Relaxed structures from a DFT study of these cases:
- C on Si's site with added H near the interface of SiO2 on the polar faces of 4H-SiC
- C on Si's site near the interface of SiO2 on the polar faces of 4H-SiC

They can include metastable forms and reference structures, such as a clean host or a free molecule. Learned potentials proposed many of the starting structures, and made any amorphous part.

A periodic cell (C92H9O63Si119, net moment 1 μB), relaxed in r2SCAN:
283
Lattice="11.0972 0 0 -0.4268 11.089 0 -0.8096 0.6209 25.9901" pbc="T T T"
C 4.052 4.631 0.505
C 4.925 1.629 0.643
C 3.16 7.622 0.626
C 7.949 1.039 0.737
C 0.961 5.299 0.724
C 6.147 6.86 0.701
C 8.264 9.026 0.7
C 10.841 0.11 0.761
C 1.877 2.38 0.755
C 10.001 3.049 0.782
C 7.021 3.886 0.78
C 9.171 6.064 0.811
C 0.171 8.287 0.8
C 5.293 9.812 0.781
C 2.308 10.558 0.754
Si 3.618 2.893 1.231
Si 2.743 5.849 1.168
Si 5.727 5.127 1.296
Si 4.866 8.082 1.333
Si 1.885 8.816 1.339
Si 7.021 10.318 1.271
Si 1.45 0.659 1.375
Si 6.585 2.172 1.351
Si 0.594 3.576 1.378
Si 8.725 4.315 1.389
Si -0.238 6.583 1.431
Si 7.842 7.319 1.352
Si 9.971 9.497 1.374
Si 4.024 11.039 1.36
Si 9.622 1.362 1.493
C 2.737 5.837 3.123
C 6.58 2.148 3.241
C 3.611 2.892 3.163
C 5.716 5.109 3.197
C 7.86 7.317 3.236
C 4.864 8.068 3.218
C 1.891 8.802 3.228
C 7.018 10.308 3.194
C 4.023 11.031 3.241
C 1.458 0.666 3.256
C 9.588 1.383 3.329
C 0.604 3.604 3.257
C 8.721 4.354 3.263
C -0.238 6.569 3.285
C 9.984 9.518 3.256
Si 5.298 3.386 3.849
Si 2.327 4.117 3.815
Si 4.435 6.337 3.824
Si 1.481 7.067 3.845
Si 6.576 8.568 3.842
Si 6.157 0.425 3.867
Si 3.175 1.172 3.86
Si 0.197 1.89 3.917
Si 8.285 2.629 3.892
Si 10.431 4.84 3.889
Si 7.424 5.593 3.859
Si 9.565 7.801 3.89
Si 3.593 9.303 3.865
Si 0.603 10.024 3.873
Si 8.709 10.747 3.9
C 2.327 4.11 5.724
C 4.436 6.338 5.73
C 1.474 7.067 5.739
C 6.568 8.562 5.747
C 6.156 0.415 5.764
C 3.177 1.163 5.769
C 0.186 1.889 5.792
C 8.284 2.629 5.773
C 5.302 3.385 5.756
C 10.428 4.844 5.768
C 7.427 5.596 5.754
C 9.564 7.805 5.775
C 3.59 9.299 5.761
C 0.6 10.029 5.763
C 8.702 10.75 5.783
Si 1.468 0.663 6.403
Si 9.563 1.39 6.389
Si 6.573 2.138 6.387
Si 3.601 2.886 6.391
Si 0.624 3.619 6.377
Si 8.713 4.359 6.377
Si 5.716 5.121 6.38
Si 2.74 5.828 6.367
Si -0.234 6.574 6.37
Si 7.843 7.327 6.38
Si 4.861 8.061 6.379
Si 1.882 8.798 6.374
Si 9.992 9.531 6.398
Si 6.995 10.273 6.413
Si 4.03 11.013 6.408
C -0.235 6.579 8.246
C 1.471 0.665 8.293
C 9.561 1.386 8.262
C 6.571 2.133 8.271
C 3.607 2.878 8.291
C 0.626 3.615 8.255
C 8.715 4.359 8.255
C 5.714 5.137 8.279
C 2.728 5.816 8.252
C 7.834 7.341 8.264
C 4.839 8.053 8.281
C 1.871 8.801 8.251
C 9.994 9.54 8.28
C 6.99 10.271 8.313
C 4.038 10.999 8.321
Si 9.14 6.118 8.836
Si 7.859 0.917 8.927
Si 4.878 1.64 8.95
Si 1.901 2.396 8.925
Si 10.022 3.102 8.854
Si 6.977 3.871 8.851
Si 4.017 4.608 8.921
Si 1.026 5.333 8.904
Si 6.126 6.878 8.949
Si 3.117 7.544 8.874
Si 0.171 8.302 8.896
Si 8.29 9.054 8.921
Si 2.32 10.512 8.917
Si -0.673 11.266 8.913
Si 5.297 9.73 8.98
C 10.033 3.091 10.715
C 6.963 3.894 10.701
C 9.144 6.125 10.684
C 2.967 7.496 10.722
C 7.87 0.935 10.837
C 1.908 2.407 10.832
C 4.029 4.612 10.827
C 1.008 5.313 10.815
C 0.147 8.3 10.786
C 8.31 9.067 10.815
C 2.327 10.505 10.804
C -0.664 11.281 10.807
C 4.891 1.609 10.875
C 6.117 7 10.904
C 5.352 9.617 10.943
Si 8.723 4.363 11.115
H 3.957 7.792 11.096
Si 1.482 0.673 11.415
Si 5.747 5.162 11.41
Si 2.711 5.813 11.438
Si -0.272 6.56 11.401
Si 7.904 7.332 11.425
Si 1.839 8.79 11.398
Si 10.012 9.556 11.412
Si 9.585 1.428 11.462
Si 6.6 2.183 11.464
Si 3.608 2.887 11.504
Si 0.588 3.608 11.459
Si 7.047 10.286 11.476
Si 4.037 10.931 11.5
C 5.427 8.212 11.666
C 8.756 4.346 12.838
C 5.03 8.083 13.221
C 1.498 0.684 13.272
C 5.838 5.088 13.27
C 2.804 5.872 13.342
C -0.262 6.539 13.306
C 7.947 7.28 13.314
C 1.9 8.798 13.27
C 10.044 9.569 13.284
C 9.603 1.465 13.442
C 6.632 2.191 13.396
C 0.582 3.632 13.415
C 7.062 10.305 13.357
C 4.042 10.986 13.404
C 3.6 2.926 13.466
Si 7.661 5.45 13.812
Si 8.372 2.889 13.898
Si 10.215 4.799 13.863
Si 4.593 6.332 13.851
Si 1.447 7.081 13.889
Si 9.635 7.824 13.875
Si 3.611 9.21 13.941
Si 0.653 10.05 13.892
Si 6.193 0.439 13.973
Si 3.184 1.151 13.969
Si 0.246 1.882 14
Si 5.361 3.43 13.967
Si 2.268 4.208 14.041
Si 6.724 8.547 13.971
Si 8.765 10.796 13.957
C 8.736 4.415 15.163
H 1.285 7.167 15.334
O 4.826 6.243 15.497
O 9.58 7.964 15.507
O 0.722 10.213 15.54
O 6.062 0.449 15.586
O 2.982 1.041 15.603
O 5.521 3.679 15.594
O 7.026 8.582 15.612
O 3.44 8.878 15.56
O 8.776 10.54 15.59
O 0.447 1.662 15.66
O 2.008 4.503 15.657
Si 1.555 0.556 16.227
H 8.717 4.457 16.249
Si 8.524 9.027 16.153
Si 5.208 4.996 16.487
Si 6.24 0.758 17.145
H 10.413 1.748 17.107
Si 2.416 5.172 17.087
O 2.459 6.788 17.076
Si 3.139 8.265 17.055
O 7.456 1.807 17.307
O 3.91 4.643 17.385
O 6.297 5.35 17.624
O 8.788 8.978 17.721
O 1.651 0.443 17.831
O 4.894 1.442 17.75
O 4.588 8.195 17.758
O 6.128 10.418 17.857
O 10.018 1.527 17.963
O 2.164 9.169 17.986
O 1.528 4.621 18.322
Si 8.611 2.164 18.382
O 8.739 3.785 18.509
Si 5.613 9.082 18.623
O 8.977 6.489 18.689
Si 8.418 7.993 18.943
Si 1.513 10.334 18.913
O 6.805 8.078 19.05
Si 4.576 2.236 19.132
Si 5.899 5.069 19.215
O 3.017 2.639 19.258
O 5.52 3.505 19.352
Si 8.717 5.087 19.475
Si 1.902 3.733 19.642
O 0.109 9.979 19.629
H 4.842 5.948 19.702
O 8.154 1.468 19.773
O 4.877 9.583 19.957
O 7.237 5.252 20.112
O 2.531 10.681 20.146
O 0.545 3.023 20.174
O 4.978 1.2 20.3
O 9.078 8.579 20.282
O 9.804 4.873 20.644
Si 4.081 10.788 20.656
Si -0.972 9.692 20.801
O 2.449 4.672 20.876
Si 8.685 1.167 21.265
Si -0.501 3.608 21.282
O 9.281 10.993 21.27
O 9.548 2.471 21.715
O 1.051 6.707 21.753
O -0.213 9.041 22.077
O 7.374 0.927 22.211
Si 1.658 5.259 22.173
O 4.538 10.675 22.208
O 0.422 4.221 22.487
Si 0.193 7.644 22.758
Si 5.634 11.53 23.061
O 9.96 6.805 23.201
O 2.533 5.52 23.51
O 5.223 1.576 23.819
O 8.826 4.463 24.097
O 1.135 7.913 24.054
O 4.102 3.7 24.224
O 9.751 2.032 24.315
O 5.078 5.988 24.316
O 3.929 8.179 24.27
O 6.668 8.248 24.281
O 2.378 10.113 24.332
O 8.704 10.373 24.333
O 6.158 10.657 24.304
O -0.007 11.245 24.331
O 2.623 1.579 24.362
Si 9.582 5.882 24.468
Si 3.675 5.176 24.61
Si 4.076 2.201 24.746
Si 5.314 7.512 24.823
Si 2.434 8.559 24.768
Si 7.309 9.671 24.837
Si 1.493 11.319 24.901
Si 9.624 11.627 24.886
Si 8.786 3.124 25.044
O 7.432 2.143 25.327
O -0.103 5.665 25.283
O 8.538 6.765 25.352
H 0.988 3.012 25.649
H 6.241 4.493 25.675
H -0.659 8.861 25.694
H 4.452 10.443 25.678

A periodic cell (C92H9O63Si119, charge -1), relaxed in r2SCAN:
283
Lattice="11.0972 0 0 -0.4268 11.089 0 -0.8096 0.6209 25.9901" pbc="T T T"
C 4.064 4.626 0.5
C 4.935 1.627 0.645
C 3.174 7.615 0.621
C 7.968 1.03 0.729
C 0.978 5.29 0.722
C 6.162 6.853 0.692
C 8.28 9.019 0.691
C 10.857 0.102 0.755
C 1.89 2.371 0.754
C 10.022 3.04 0.778
C 7.039 3.878 0.767
C 9.189 6.057 0.806
C 0.188 8.28 0.797
C 5.309 9.807 0.776
C 2.322 10.55 0.754
Si 3.628 2.889 1.235
Si 2.759 5.843 1.171
Si 6.603 2.163 1.343
Si 5.744 5.119 1.29
Si 7.859 7.311 1.345
Si 4.882 8.076 1.33
Si 1.9 8.808 1.343
Si 7.039 10.311 1.27
Si 1.464 0.651 1.38
Si 0.613 3.569 1.383
Si 8.744 4.306 1.384
Si -0.218 6.574 1.43
Si 9.988 9.491 1.373
Si 4.039 11.032 1.362
Si 9.639 1.354 1.493
C 2.758 5.833 3.121
C 6.602 2.136 3.225
C 3.623 2.887 3.158
C 5.735 5.098 3.185
C 7.884 7.308 3.223
C 4.884 8.061 3.209
C 1.912 8.795 3.228
C 7.04 10.3 3.186
C 4.04 11.024 3.238
C 1.474 0.657 3.258
C 9.609 1.375 3.326
C 0.627 3.598 3.259
C 8.744 4.343 3.252
C -0.211 6.56 3.279
C 10.007 9.513 3.252
Si 5.316 3.37 3.835
Si 2.348 4.118 3.827
Si 7.447 5.581 3.847
Si 4.456 6.33 3.823
Si 6.598 8.559 3.836
Si 6.177 0.414 3.863
Si 3.191 1.166 3.862
Si 0.216 1.885 3.923
Si 8.305 2.621 3.888
Si 10.452 4.834 3.89
Si 1.506 7.062 3.854
Si 9.593 7.794 3.881
Si 3.614 9.294 3.871
Si 0.627 10.015 3.884
Si 8.73 10.738 3.903
C 5.318 3.358 5.723
C 2.352 4.122 5.74
C 7.451 5.582 5.729
C 4.464 6.331 5.721
C 1.507 7.066 5.746
C 6.599 8.551 5.729
C 6.174 0.399 5.752
C 3.191 1.159 5.762
C 0.205 1.889 5.795
C 8.302 2.619 5.764
C 10.451 4.841 5.764
C 9.603 7.799 5.751
C 3.619 9.289 5.763
C 0.631 10.019 5.777
C 8.724 10.741 5.784
Si 5.736 5.086 6.346
Si 7.886 7.317 6.349
Si 1.486 0.66 6.411
Si 9.58 1.384 6.393
Si 6.589 2.121 6.377
Si 3.621 2.882 6.391
Si 0.647 3.624 6.389
Si 8.733 4.351 6.373
Si 2.779 5.846 6.401
Si -0.203 6.572 6.373
Si 4.899 8.049 6.387
Si 1.922 8.787 6.408
Si 10.018 9.519 6.404
Si 7.011 10.257 6.413
Si 4.045 11.008 6.408
C 8.738 4.348 8.244
C 5.731 5.07 8.199
C -0.192 6.579 8.241
C 7.901 7.326 8.195
C 1.478 0.669 8.295
C 9.573 1.382 8.262
C 6.584 2.106 8.252
C 3.618 2.877 8.285
C 0.651 3.631 8.264
C 2.781 5.857 8.305
C 4.921 8.029 8.276
C 1.928 8.791 8.3
C 10.019 9.528 8.283
C 6.999 10.256 8.31
C 4.04 10.999 8.306
Si 6.998 3.839 8.839
Si 9.18 6.107 8.829
Si 7.864 0.894 8.922
Si 4.886 1.64 8.945
Si 1.914 2.401 8.929
Si 10.043 3.101 8.856
Si 4.053 4.607 8.918
Si 1.075 5.356 8.92
Si 6.231 6.763 8.877
Si 0.21 8.297 8.911
Si 8.298 9.024 8.904
Si 2.328 10.524 8.933
Si -0.666 11.259 8.914
Si 3.245 7.587 8.98
Si 5.289 9.726 8.983
C 6.423 6.575 10.625
C 10.06 3.084 10.716
C 7.011 3.76 10.685
C 9.249 6.094 10.671
C 7.849 0.86 10.827
C 1.906 2.42 10.834
C 4.063 4.617 10.818
C 1.111 5.372 10.825
C 0.193 8.305 10.799
C 8.288 9.015 10.792
C 2.295 10.553 10.819
C -0.682 11.272 10.803
C 4.869 1.653 10.869
C 3.275 7.699 10.932
C 5.182 9.698 10.932
Si 8.739 4.346 11.094
Si 5.83 5.059 11.342
Si 7.911 7.238 11.341
H 5.37 7.609 11.256
Si 1.449 0.694 11.42
Si -0.219 6.563 11.401
Si 1.877 8.836 11.447
Si 9.994 9.538 11.399
Si 6.966 10.209 11.443
Si 9.564 1.41 11.452
Si 6.604 2.123 11.451
Si 3.602 2.92 11.495
Si 0.616 3.642 11.457
Si 2.831 5.899 11.463
Si 3.984 11.018 11.501
C 4.62 8.335 11.616
C 8.727 4.348 12.821
C 5.806 5.1 13.237
C 1.447 0.702 13.281
C -0.297 6.55 13.306
C 7.876 7.276 13.253
C 4.812 8.146 13.274
C 1.832 8.833 13.322
C 9.985 9.572 13.273
C 6.99 10.29 13.32
C 9.558 1.461 13.435
C 6.6 2.186 13.391
C 0.552 3.647 13.414
C 2.77 5.883 13.363
C 3.98 11.024 13.419
C 3.566 2.948 13.463
Si 7.615 5.455 13.776
Si 4.542 6.354 13.84
Si 9.561 7.822 13.837
Si 8.334 2.894 13.881
Si 5.333 3.446 13.948
Si 10.177 4.811 13.851
Si 1.403 7.098 13.903
Si 6.606 8.536 13.886
Si 0.577 10.07 13.905
Si 8.692 10.784 13.926
Si 6.14 0.441 13.961
Si 3.134 1.185 13.973
Si 0.196 1.898 13.995
Si 2.236 4.223 14.038
Si 3.511 9.264 14.033
C 8.699 4.424 15.145
H 1.249 7.159 15.35
O 4.808 6.258 15.488
O 9.476 7.947 15.473
O 6.91 8.555 15.541
O 6.047 0.429 15.584
O 2.922 1.075 15.609
O 5.489 3.688 15.584
O 0.632 10.248 15.557
O 8.67 10.519 15.561
O 0.389 1.694 15.666
O 1.979 4.512 15.662
O 3.314 8.995 15.665
Si 8.401 9 16.097
Si 1.497 0.585 16.229
H 8.675 4.468 16.231
Si 5.183 5.01 16.469
Si 6.203 0.745 17.138
H 10.364 1.756 17.078
Si 2.389 5.185 17.083
O 2.408 6.801 17.098
Si 3.062 8.289 17.11
O 7.413 1.799 17.323
O 3.887 4.668 17.382
O 6.271 5.361 17.617
O 4.855 1.432 17.741
O 8.665 8.956 17.672
O 1.623 0.46 17.835
O 4.521 8.193 17.797
O 9.985 1.544 17.945
O 6.076 10.41 17.871
O 2.09 9.153 18.082
O 1.506 4.627 18.323
Si 8.578 2.167 18.378
O 8.701 3.789 18.514
Si 5.555 9.082 18.645
O 8.928 6.499 18.696
Si 8.352 8.001 18.927
Si 1.466 10.373 18.941
Si 4.549 2.238 19.116
O 6.742 8.077 19.088
Si 5.865 5.072 19.2
O 2.991 2.64 19.254
O 5.494 3.506 19.33
Si 8.676 5.093 19.475
Si 1.881 3.739 19.636
H 4.805 5.942 19.697
O 0.055 10.047 19.652
O 8.143 1.469 19.777
O 4.819 9.595 19.977
O 7.196 5.25 20.113
O 0.521 3.035 20.174
O 9.037 8.613 20.246
O 2.485 10.732 20.175
O 4.959 1.215 20.295
O 9.772 4.885 20.641
Si 4.041 10.815 20.668
Si 10.077 9.707 20.806
O 2.437 4.669 20.875
Si 8.661 1.184 21.273
Si -0.524 3.625 21.277
O 9.237 10.997 21.311
O 9.528 2.487 21.717
O 1.053 6.716 21.745
O -0.251 9.03 22.065
O 7.348 0.956 22.214
Si 1.652 5.264 22.169
O 4.508 10.707 22.218
O 0.404 4.238 22.48
Si 0.189 7.647 22.751
Si 5.623 11.538 23.069
O 9.969 6.793 23.198
O 2.529 5.523 23.505
O 5.233 1.58 23.851
O 1.139 7.928 24.039
O 8.845 4.452 24.094
O 4.087 3.695 24.214
O 9.781 2.026 24.309
O 5.08 5.98 24.305
O 3.937 8.171 24.261
O 6.679 8.238 24.273
O 2.398 10.111 24.333
O 8.71 10.373 24.325
O 6.162 10.641 24.287
O 0.006 11.223 24.329
O 2.625 1.573 24.362
Si 9.6 5.871 24.468
Si 3.674 5.174 24.607
Si 4.072 2.203 24.757
Si 5.323 7.504 24.818
Si 2.444 8.555 24.765
Si 7.318 9.665 24.83
Si 1.504 11.309 24.905
Si 9.639 11.618 24.884
Si 8.813 3.113 25.043
O 7.464 2.125 25.319
O -0.083 5.66 25.278
O 8.555 6.756 25.346
H 0.998 3.002 25.649
H 6.261 4.486 25.663
H -0.639 8.855 25.691
H 4.467 10.441 25.674

A periodic cell (C92H9O63Si119, charge -1), relaxed in r2SCAN:
283
Lattice="11.0972 0 0 -0.4268 11.089 0 -0.8096 0.6209 25.9901" pbc="T T T"
C 4.059 4.644 0.5
C 4.932 1.641 0.638
C 3.167 7.634 0.619
C 7.958 1.052 0.729
C 0.97 5.311 0.725
C 6.155 6.872 0.694
C 8.274 9.037 0.695
C 2.314 10.569 0.75
C 10.847 0.12 0.755
C 1.883 2.391 0.753
C 10.011 3.063 0.777
C 7.03 3.901 0.772
C 9.181 6.077 0.81
C 0.181 8.297 0.795
C 5.301 9.824 0.775
Si 3.624 2.907 1.23
Si 2.751 5.863 1.171
Si 6.594 2.186 1.345
Si 5.736 5.14 1.295
Si 4.874 8.095 1.33
Si 1.892 8.827 1.34
Si 7.03 10.331 1.268
Si 1.456 0.67 1.375
Si 0.604 3.589 1.381
Si 8.734 4.329 1.389
Si -0.228 6.595 1.436
Si 7.851 7.331 1.351
Si 9.982 9.507 1.375
Si 4.031 11.051 1.358
Si 9.63 1.376 1.489
C 2.748 5.856 3.122
C 6.591 2.164 3.228
C 3.618 2.912 3.154
C 5.725 5.124 3.192
C 7.872 7.329 3.23
C 4.875 8.082 3.21
C 1.903 8.814 3.225
C 7.034 10.323 3.183
C 4.032 11.047 3.232
C 1.464 0.677 3.251
C 9.6 1.401 3.32
C 0.617 3.621 3.256
C 8.732 4.368 3.259
C -0.225 6.583 3.287
C 10 9.529 3.253
Si 3.18 1.192 3.849
Si 5.307 3.4 3.845
Si 2.339 4.139 3.823
Si 4.446 6.354 3.829
Si 6.589 8.581 3.837
Si 6.169 0.442 3.857
Si 0.209 1.907 3.918
Si 8.295 2.643 3.89
Si 10.442 4.855 3.894
Si 7.434 5.606 3.86
Si 1.494 7.083 3.856
Si 9.576 7.814 3.895
Si 3.604 9.316 3.865
Si 0.62 10.034 3.883
Si 8.729 10.763 3.892
C 6.169 0.43 5.741
C 3.177 1.193 5.74
C 5.31 3.396 5.744
C 2.342 4.144 5.732
C 7.436 5.607 5.749
C 4.451 6.36 5.731
C 6.588 8.579 5.73
C 0.201 1.91 5.787
C 8.294 2.643 5.766
C 10.439 4.86 5.768
C 1.489 7.085 5.751
C 9.575 7.816 5.777
C 3.606 9.316 5.753
C 0.626 10.036 5.777
C 8.734 10.769 5.762
Si 1.482 0.681 6.404
Si 9.58 1.408 6.388
Si 6.582 2.148 6.382
Si 3.608 2.907 6.389
Si 0.64 3.642 6.384
Si 8.723 4.372 6.378
Si 5.722 5.128 6.379
Si 2.762 5.862 6.399
Si -0.222 6.589 6.381
Si 7.849 7.338 6.383
Si 4.884 8.086 6.387
Si 1.916 8.804 6.408
Si 10.011 9.543 6.405
Si 7.026 10.294 6.384
Si 4.027 11.047 6.377
C 7.042 10.303 8.245
C 4.013 11.053 8.242
C 1.477 0.681 8.289
C 9.582 1.409 8.254
C 6.577 2.141 8.26
C 3.607 2.901 8.282
C 0.645 3.644 8.257
C 8.725 4.37 8.25
C 5.715 5.136 8.263
C 2.762 5.867 8.298
C -0.222 6.592 8.254
C 7.836 7.341 8.263
C 4.892 8.11 8.274
C 1.922 8.796 8.304
C 10.016 9.543 8.284
Si 6.982 3.873 8.846
Si 9.145 6.129 8.838
Si 7.876 0.931 8.922
Si 4.877 1.661 8.947
Si 1.908 2.411 8.928
Si 10.04 3.122 8.854
Si 4.022 4.617 8.933
Si 1.052 5.363 8.92
Si 6.114 6.871 8.949
Si 0.207 8.309 8.911
Si 8.29 9.062 8.903
Si 5.327 9.873 8.913
Si 2.34 10.534 8.914
Si -0.664 11.278 8.91
Si 3.238 7.585 8.976
C 10.059 3.122 10.712
C 6.977 3.86 10.692
C 9.116 6.14 10.683
C 5.394 10.142 10.665
C 7.93 0.981 10.827
C 1.896 2.412 10.835
C 4.01 4.608 10.837
C 1.035 5.352 10.826
C 0.23 8.291 10.796
C 8.292 9.058 10.792
C 2.341 10.532 10.799
C -0.664 11.279 10.801
C 4.854 1.72 10.873
C 6.014 6.842 10.888
C 3.322 7.521 10.923
Si 8.719 4.365 11.108
H 5.058 8.696 11.253
Si 1.478 0.668 11.409
Si 6.603 2.17 11.444
Si 5.742 5.071 11.412
Si -0.278 6.57 11.402
Si 7.803 7.324 11.393
Si 1.966 8.79 11.427
Si 10.02 9.54 11.395
Si 7.015 10.338 11.392
Si 4.055 11.041 11.432
Si 9.607 1.452 11.454
Si 3.583 2.918 11.51
Si 0.6 3.63 11.46
Si 2.751 5.831 11.48
C 4.807 7.682 11.598
C 8.728 4.324 12.832
C 1.471 0.66 13.27
C 5.801 5.033 13.29
C -0.303 6.524 13.307
C 7.884 7.252 13.275
C 4.877 7.926 13.261
C 1.867 8.779 13.294
C 10.008 9.544 13.269
C 7.004 10.262 13.293
C 9.58 1.439 13.437
C 6.614 2.153 13.387
C 0.55 3.61 13.42
C 2.752 5.82 13.386
C 4.022 10.954 13.374
C 3.568 2.898 13.478
Si 7.616 5.42 13.8
Si 9.571 7.802 13.843
Si 6.162 0.397 13.944
Si 8.345 2.861 13.884
Si 10.181 4.781 13.86
Si 4.529 6.242 13.922
Si 1.406 7.056 13.902
Si 6.617 8.495 13.878
Si 3.572 9.164 13.948
Si 0.612 10.027 13.885
Si 8.705 10.758 13.914
Si 3.167 1.112 13.954
Si 0.217 1.855 13.995
Si 5.338 3.374 13.976
Si 2.229 4.164 14.061
C 8.706 4.395 15.155
H 1.233 7.152 15.349
O 9.475 7.926 15.476
O 6.907 8.549 15.537
O 0.67 10.189 15.538
O 6.048 0.408 15.571
O 2.966 0.993 15.593
O 5.499 3.583 15.616
O 4.776 6.129 15.561
O 3.403 8.871 15.589
O 8.682 10.498 15.551
O 0.429 1.641 15.662
O 1.978 4.443 15.687
Si 8.402 8.984 16.094
Si 1.535 0.526 16.213
H 8.685 4.438 16.241
Si 5.178 4.883 16.523
Si 6.207 0.72 17.128
H 10.393 1.71 17.082
Si 2.398 5.115 17.105
O 2.446 6.732 17.091
Si 3.107 8.22 17.059
O 7.429 1.762 17.309
O 3.877 4.548 17.429
O 4.871 1.423 17.744
O 6.271 5.259 17.655
O 8.671 8.933 17.668
O 4.549 8.146 17.777
O 1.223 11.5 17.82
O 10.001 1.505 17.944
O 6.068 10.383 17.865
O 2.126 9.112 18.004
O 1.502 4.58 18.347
Si 8.592 2.131 18.367
O 8.717 3.753 18.508
Si 5.57 9.041 18.633
O 8.936 6.461 18.685
Si 8.367 7.965 18.917
Si 1.492 10.303 18.904
Si 4.552 2.191 19.138
O 6.759 8.036 19.073
Si 5.877 5.013 19.246
O 2.992 2.585 19.287
O 5.493 3.454 19.407
Si 8.693 5.056 19.471
O 0.077 9.976 19.61
Si 1.884 3.69 19.659
H 4.825 5.901 19.73
O 8.145 1.439 19.765
O 4.841 9.528 19.978
O 7.222 5.206 20.132
O 0.528 2.981 20.199
O 9.052 8.573 20.237
O 2.502 10.641 20.152
O 4.962 1.142 20.291
O 9.795 4.851 20.632
Si 4.051 10.742 20.664
Si -1 9.675 20.777
O 2.434 4.631 20.892
Si 8.665 1.147 21.259
Si -0.523 3.588 21.288
O 9.259 10.971 21.271
O 9.518 2.455 21.718
O 1.05 6.688 21.749
O -0.229 9.019 22.045
O 7.35 0.908 22.197
Si 1.644 5.236 22.179
O 4.515 10.65 22.218
O 0.397 4.211 22.493
Si 0.196 7.639 22.745
Si 5.615 11.516 23.056
O 9.964 6.804 23.197
O 2.52 5.503 23.515
O 5.211 1.571 23.809
O 1.146 7.928 24.03
O 8.832 4.472 24.093
O 4.121 3.709 24.221
O 9.762 2.045 24.314
O 5.073 6.003 24.303
O 3.934 8.196 24.263
O 6.674 8.256 24.274
O 2.381 10.127 24.327
O 8.704 10.39 24.325
O 6.155 10.66 24.303
O -0.004 11.252 24.325
O 2.62 1.595 24.36
Si 9.589 5.889 24.47
Si 3.677 5.182 24.61
Si 4.078 2.211 24.744
Si 5.317 7.524 24.819
Si 2.438 8.572 24.762
Si 7.313 9.681 24.835
Si 1.495 11.332 24.901
Si 9.629 11.638 24.885
Si 8.794 3.135 25.043
O 7.439 2.157 25.317
O -0.094 5.682 25.281
O 8.545 6.775 25.349
H 0.991 3.024 25.648
H 6.253 4.512 25.668
H -0.649 8.869 25.69
H 4.459 10.456 25.673
